Relaxed crystal structures

BaMgSiS4 (Ama2), relaxed in r2SCAN:
{"group": "Ama2", "cell": {"a": 10.9, "b": 10.454, "c": 6.337}, "sites": [["Ba", "4a", 0, 0, 0], ["Mg", "4b", 0.25, 0.1641, 0.4311], ["Si", "4b", 0.25, 0.2827, 0.9949], ["S", "8c", 0.0949, 0.2688, 0.2009], ["S", "4b", 0.25, 0.1146, 0.8016], ["S", "4b", 0.25, 0.4404, 0.7858]]}

LiAlSiS4 (I-4), relaxed in r2SCAN:
{"group": "I-4", "cell": {"a": 5.51, "c": 9.576}, "sites": [["Si", "2a", 0, 0, 0], ["Li", "2b", 0, 0, 0.5], ["Al", "2c", 0, 0.5, 0.25], ["S", "8g", 0.2214, 0.2277, 0.1277]]}

LiAlSiS4 (Pnma), relaxed in r2SCAN:
{"group": "Pnma", "cell": {"a": 12.252, "b": 7.05, "c": 5.841}, "sites": [["Li", "4a", 0, 0, 0], ["Al", "4c", 0.2327, 0.25, 0.5104], ["Si", "4c", 0.4095, 0.25, 0.0734], ["S", "4c", 0.4022, 0.25, 0.7162], ["S", "4c", 0.5705, 0.25, 0.2055], ["S", "8d", 0.3261, 0.0219, 0.2475]]}

MgBeSiS4 (I-4), relaxed in r2SCAN:
{"group": "I-4", "cell": {"a": 5.52, "c": 9.185}, "sites": [["Mg", "2a", 0, 0, 0], ["Be", "2b", 0, 0, 0.5], ["Si", "2c", 0, 0.5, 0.25], ["S", "8g", 0.2575, 0.2937, 0.1299]]}

LiMgAsS4 (I-4), relaxed in r2SCAN:
{"group": "I-4", "cell": {"a": 6.057, "c": 9.091}, "sites": [["Li", "2a", 0, 0, 0], ["Mg", "2b", 0, 0, 0.5], ["As", "2c", 0, 0.5, 0.25], ["S", "8g", 0.2173, 0.2805, 0.1283]]}

RaBeSiS4 (I-4), relaxed in r2SCAN:
{"group": "I-4", "cell": {"a": 7.84, "c": 5.336}, "sites": [["Ra", "2a", 0, 0, 0], ["Be", "2c", 0, 0.5, 0.25], ["Si", "2d", 0, 0.5, 0.75], ["S", "8g", 0.3874, 0.1784, 0.0017]]}

CsSiBS4 (I-4), relaxed in r2SCAN:
{"group": "I-4", "cell": {"a": 8.337, "c": 5.331}, "sites": [["Cs", "2a", 0, 0, 0], ["B", "2c", 0, 0.5, 0.25], ["Si", "2d", 0, 0.5, 0.75], ["S", "8g", 0.4051, 0.1578, 0.9762]]}

LiAlSiS4 (I-4), relaxed in r2SCAN:
{"group": "I-4", "cell": {"a": 5.693, "c": 9.209}, "sites": [["Li", "2a", 0, 0, 0], ["Al", "2b", 0, 0, 0.5], ["Si", "2c", 0, 0.5, 0.25], ["S", "8g", 0.2132, 0.259, 0.3682]]}

RaBeSiS4 (I222), relaxed in r2SCAN:
{"group": "I222", "cell": {"a": 7.889, "b": 8.01, "c": 5.548}, "sites": [["Ra", "2a", 0, 0, 0], ["Be", "2b", 0.5, 0, 0], ["Si", "2d", 0, 0.5, 0], ["S", "8k", 0.3573, 0.1455, 0.2514]]}

LiAlSiS4 (I222), relaxed in r2SCAN:
{"group": "I222", "cell": {"a": 5.71, "b": 6.131, "c": 9.291}, "sites": [["Li", "2a", 0, 0, 0], ["Al", "2c", 0, 0, 0.5], ["Si", "2d", 0, 0.5, 0], ["S", "8k", 0.2327, 0.3004, 0.1222]]}

LiAlSiS4 (I222), relaxed in r2SCAN:
{"group": "I222", "cell": {"a": 5.649, "b": 6.147, "c": 9.17}, "sites": [["Li", "2b", 0.5, 0, 0], ["Al", "2c", 0, 0, 0.5], ["Si", "2d", 0, 0.5, 0], ["S", "8k", 0.2356, 0.3017, 0.1256]]}
